Relaxed structures: Fd-3m SrPd2(111) on Pm-3m Ni3Si(111)

3 cells of SrPd2(111) on 4 of Ni3Si(111), with [11-2] along [10-1]; the film is strained by +1.9% and +1.9% in the plane and −1.6% along its normal. The learned potential PET-MAD placed the film on the substrate, for up to three pairs of terminations. DFT then relaxed up to 6 Å on each side of the interface, with the rest of the substrate held and the rest of the film rigid, and the same atoms of each slab alone.

The strained slab of Fd-3m SrPd2(111) alone (36 Pd and 18 Sr atoms), relaxed in r2SCAN+rVV10:
54
Lattice="9.7804 0 0 -4.8902 8.4701 0 0 0 25.6" pbc="T T F"
Pd -0.807 1.424 6.523
Pd 4.083 4.247 6.523
Pd -0.807 7.07 6.523
Sr 5.712 1.426 6.782
Sr 0.815 4.251 6.782
Sr -4.067 7.071 6.783
Pd 3.26 0.027 8.632
Pd 0.843 1.423 8.631
Pd 3.26 2.817 8.632
Pd -1.63 2.851 8.632
Pd 5.734 4.247 8.63
Pd -1.629 5.641 8.632
Pd 3.26 5.675 8.632
Pd 0.844 7.07 8.63
Pd 3.26 8.465 8.633
Sr 5.713 1.422 10.255
Sr 0.827 4.243 10.255
Sr -4.065 7.071 10.256
Pd 2.454 1.422 10.842
Pd -2.436 4.246 10.841
Pd 2.454 7.069 10.842
Sr -0.808 1.423 11.333
Sr 4.086 4.248 11.332
Sr -0.803 7.067 11.332
Pd 1.64 0.007 13.045
Pd 6.532 0.008 13.046
Pd 4.083 1.423 13.042
Pd 1.642 2.832 13.046
Pd 6.53 2.83 13.045
Pd -0.807 4.247 13.042
Pd -3.248 5.655 13.046
Pd 1.64 5.653 13.045
Pd 4.083 7.07 13.042
Sr -0.809 1.421 14.727
Sr 4.081 4.244 14.727
Sr -0.809 7.067 14.727
Pd 5.715 1.42 15.265
Pd 0.825 4.243 15.265
Pd -4.066 7.067 15.265
Sr 2.45 1.42 15.733
Sr -2.44 4.243 15.733
Sr 2.45 7.066 15.733
Pd 0.002 0.023 17.471
Pd 7.361 1.419 17.474
Pd 0.001 2.816 17.47
Pd 4.892 2.847 17.471
Pd 2.471 4.242 17.474
Pd 4.891 5.64 17.47
Pd 0.002 5.67 17.471
Pd -2.42 7.065 17.474
Pd 0.001 8.463 17.47
Sr 2.46 1.423 19.048
Sr -2.43 4.246 19.048
Sr 2.46 7.07 19.048

The interface (72 Ni, 36 Pd, 24 Si and 18 Sr atoms), relaxed in r2SCAN+rVV10:
150
Lattice="9.7804 0 0 -4.8902 8.4701 0 0 0 38.4" pbc="T T F"
Ni 0.002 1.432 6.654
Si 2.444 1.417 6.664
Ni 4.892 1.432 6.654
Si 7.334 1.417 6.664
Ni -1.203 3.525 6.66
Ni 1.215 3.525 6.653
Ni 3.687 3.525 6.66
Ni 6.105 3.525 6.653
Ni -2.443 5.667 6.654
Si -0.001 5.652 6.664
Ni 2.447 5.667 6.654
Si 4.889 5.652 6.664
Ni -3.648 7.76 6.66
Ni -1.23 7.761 6.653
Ni 1.242 7.76 6.66
Ni 3.66 7.761 6.653
Ni 1.216 0.71 8.638
Ni 3.663 0.707 8.633
Ni 6.106 0.71 8.638
Ni 8.553 0.707 8.633
Si 0.004 2.826 8.6
Ni 2.444 2.828 8.637
Si 4.894 2.826 8.6
Ni 7.334 2.828 8.637
Ni -1.229 4.945 8.638
Ni 1.218 4.942 8.633
Ni 3.661 4.945 8.638
Ni 6.108 4.942 8.633
Si -2.441 7.061 8.6
Ni -0.001 7.063 8.637
Si 2.449 7.061 8.6
Ni 4.889 7.063 8.637
Si 0.001 0.002 10.619
Ni 2.443 -0.001 10.609
Si 4.891 0.002 10.619
Ni 7.333 -0.001 10.609
Ni -1.222 2.117 10.609
Ni 1.22 2.121 10.611
Ni 3.668 2.117 10.609
Ni 6.111 2.121 10.611
Si -2.444 4.237 10.619
Ni -0.002 4.234 10.609
Si 2.446 4.237 10.619
Ni 4.888 4.234 10.609
Ni -3.667 6.352 10.609
Ni -1.225 6.356 10.611
Ni 1.223 6.352 10.609
Ni 3.666 6.356 10.611
Ni 0.015 1.419 12.605
Si 2.439 1.413 12.592
Ni 4.872 1.419 12.61
Si 7.332 1.414 12.591
Ni -1.226 3.523 12.613
Ni 1.218 3.54 12.602
Ni 3.67 3.541 12.606
Ni 6.109 3.52 12.609
Ni -2.446 5.646 12.604
Si -0.004 5.651 12.591
Ni 2.446 5.659 12.618
Si 4.884 5.651 12.591
Ni -3.679 7.751 12.602
Ni -1.237 7.768 12.617
Ni 1.211 7.766 12.601
Ni 3.651 7.783 12.603
Ni 1.244 0.668 14.587
Ni 3.668 0.712 14.623
Ni 6.121 0.72 14.571
Ni 8.577 0.746 14.586
Si -0.025 2.839 14.601
Ni 2.446 2.806 14.569
Si 4.889 2.825 14.623
Ni 7.324 2.821 14.617
Ni 1.209 4.933 14.602
Ni 3.671 4.932 14.619
Ni 6.094 4.948 14.576
Ni -1.222 4.955 14.595
Si 2.443 7.034 14.605
Si -2.428 7.07 14.604
Ni 0.012 7.053 14.598
Ni 4.843 7.056 14.581
Si 4.858 0.002 16.546
Ni 1.16 2.124 16.499
Si 7.341 4.219 16.522
Si 2.442 4.265 16.541
Ni -3.66 6.405 16.508
Ni 2.459 8.438 16.499
Ni 2.434 0.013 16.643
Si 9.77 0.004 16.61
Ni 6.065 2.092 16.613
Ni 8.543 2.122 16.637
Ni 3.649 2.171 16.607
Ni -0.022 4.224 16.606
Ni 4.924 4.228 16.616
Ni -1.248 6.379 16.593
Ni 1.228 6.36 16.602
Ni 3.655 6.356 16.633
Sr 1.702 2.528 19.206
Sr 6.457 5.717 19.217
Sr 1.879 8.418 19.22
Pd -0.712 1.303 21.028
Pd 4.188 1.306 21.004
Pd 6.608 2.739 20.999
Pd -0.721 4.138 20.991
Pd 4.16 4.117 20.998
Pd 1.718 5.534 20.992
Pd -0.709 6.952 20.993
Pd 4.162 6.968 21.039
Pd -3.173 8.361 21.035
Sr 1.721 2.721 22.607
Sr -3.157 5.529 22.609
Sr 1.718 8.359 22.612
Pd -1.545 2.723 23.2
Pd 3.346 5.521 23.201
Pd -1.523 8.358 23.202
Sr 4.984 2.715 23.688
Sr 0.097 5.537 23.682
Sr -4.794 8.36 23.713
Pd 2.542 1.3 25.392
Pd 7.43 1.298 25.391
Pd 0.094 2.715 25.388
Pd -2.348 4.123 25.392
Pd 2.54 4.121 25.391
Pd 4.984 5.538 25.388
Pd -2.35 6.945 25.391
Pd 2.542 6.946 25.392
Pd 0.094 8.361 25.388
Sr 4.985 2.71 27.077
Sr 0.095 5.534 27.077
Sr -4.795 8.357 27.077
Pd 1.725 2.71 27.581
Pd -3.165 5.533 27.581
Pd 1.725 8.357 27.581
Sr -1.537 2.709 28.155
Sr 3.353 5.533 28.155
Sr -1.538 8.356 28.155
Pd 0.917 1.309 29.765
Pd 5.809 1.289 29.765
Pd 3.345 2.707 29.763
Pd 0.918 4.113 29.765
Pd 5.808 4.132 29.765
Pd -1.545 5.53 29.763
Pd -3.972 6.936 29.765
Pd 0.917 6.955 29.765
Pd 3.345 8.353 29.763
Sr -1.534 2.707 31.619
Sr 3.357 5.53 31.619
Sr -1.534 8.354 31.619
Pd 4.982 2.714 31.871
Pd 0.092 5.537 31.871
Pd -4.799 8.361 31.871

The strained slab of Fd-3m SrPd2(111) alone (36 Pd and 18 Sr atoms), relaxed in r2SCAN+rVV10:
54
Lattice="9.7804 0 0 -4.8902 8.4701 0 0 0 25.6" pbc="T T F"
Sr 1.727 2.716 6.54
Sr -3.166 5.542 6.54
Sr 1.729 8.363 6.54
Pd -0.711 1.288 8.128
Pd 4.179 1.303 8.133
Pd 6.611 2.708 8.129
Pd -0.711 4.127 8.133
Pd 4.179 4.111 8.128
Pd 1.721 5.532 8.129
Pd -0.711 6.934 8.128
Pd 4.179 6.95 8.133
Pd -3.17 8.355 8.129
Sr 1.727 2.704 9.869
Sr -3.158 5.523 9.869
Sr 1.729 8.351 9.868
Pd -1.53 2.704 10.334
Pd 3.36 5.528 10.334
Pd -1.531 8.351 10.334
Sr 4.988 2.706 10.874
Sr 0.102 5.531 10.874
Sr -4.789 8.35 10.872
Pd 2.549 1.292 12.564
Pd 7.437 1.291 12.563
Pd 0.101 2.708 12.56
Pd -2.341 4.116 12.564
Pd 2.547 4.114 12.563
Pd 4.991 5.531 12.56
Pd -2.343 6.938 12.563
Pd 2.549 6.939 12.564
Pd 0.101 8.354 12.56
Sr 4.992 2.703 14.249
Sr 0.102 5.526 14.249
Sr -4.788 8.35 14.249
Pd 1.732 2.703 14.753
Pd -3.159 5.526 14.753
Pd 1.732 8.349 14.753
Sr -1.531 2.702 15.327
Sr 3.36 5.525 15.327
Sr -1.531 8.349 15.327
Pd 0.924 1.302 16.937
Pd 5.815 1.282 16.937
Pd 3.352 2.699 16.935
Pd 0.925 4.106 16.937
Pd 5.814 4.125 16.937
Pd -1.538 5.523 16.935
Pd -3.965 6.929 16.937
Pd 0.924 6.948 16.937
Pd 3.352 8.346 16.935
Sr -1.527 2.7 18.791
Sr 3.363 5.523 18.791
Sr -1.527 8.347 18.791
Pd 4.989 2.707 19.043
Pd 0.098 5.53 19.043
Pd -4.792 8.353 19.043
